Relaxed structures: Pm-3m HfRu(110) on P63/mmc WSe2(0001)

5 cells of HfRu(110) on 8 of WSe2(0001), with [001] along [11-20]; the film is strained by +2.5% and +0.4% in the plane and −0.9% along its normal. The learned potential PET-MAD placed the film on the substrate, for up to three pairs of terminations. DFT then relaxed up to 6 Å on each side of the interface, with the rest of the substrate held and the rest of the film rigid, and the same atoms of each slab alone.

The strained slab of Pm-3m HfRu(110) alone (30 Hf and 30 Ru atoms), relaxed in r2SCAN+rVV10:
60
Lattice="3.2993 0 0 0 22.8584 0 0 0 25.6" pbc="T T F"
Hf 2.261 2.614 7.179
Hf 2.261 7.186 7.179
Hf 2.261 11.757 7.179
Hf 2.261 16.329 7.179
Hf 2.261 20.901 7.179
Ru 0.612 0.327 7.349
Ru 0.612 4.899 7.349
Ru 0.612 9.47 7.349
Ru 0.612 14.042 7.349
Ru 0.612 18.614 7.349
Hf 2.261 0.328 9.404
Ru 0.612 2.614 9.444
Hf 2.261 4.899 9.404
Ru 0.612 7.185 9.444
Hf 2.261 9.471 9.404
Ru 0.612 11.757 9.444
Hf 2.261 14.043 9.404
Ru 0.612 16.328 9.444
Hf 2.261 18.615 9.404
Ru 0.612 20.9 9.444
Ru 0.611 0.328 11.697
Hf 2.261 2.614 11.684
Ru 0.611 4.9 11.697
Hf 2.261 7.185 11.684
Ru 0.611 9.471 11.697
Hf 2.261 11.757 11.684
Ru 0.611 14.043 11.697
Hf 2.261 16.329 11.684
Ru 0.611 18.615 11.697
Hf 2.261 20.9 11.684
Hf 2.261 0.328 13.926
Ru 0.611 2.614 13.926
Hf 2.261 4.9 13.926
Ru 0.611 7.186 13.926
Hf 2.261 9.471 13.926
Ru 0.611 11.757 13.926
Hf 2.261 14.043 13.926
Ru 0.611 16.329 13.926
Hf 2.261 18.615 13.926
Ru 0.611 20.901 13.926
Ru 0.612 0.327 16.194
Hf 2.265 2.613 16.239
Ru 0.612 4.898 16.194
Hf 2.265 7.185 16.239
Ru 0.612 9.47 16.194
Hf 2.265 11.756 16.239
Ru 0.612 14.042 16.194
Hf 2.265 16.328 16.239
Ru 0.612 18.613 16.194
Hf 2.265 20.9 16.239
Ru 0.618 2.607 18.292
Ru 0.618 7.179 18.292
Ru 0.618 11.75 18.292
Ru 0.618 16.322 18.292
Ru 0.618 20.894 18.292
Hf 2.266 0.328 18.493
Hf 2.266 4.9 18.493
Hf 2.266 9.471 18.493
Hf 2.266 14.043 18.493
Hf 2.266 18.615 18.493
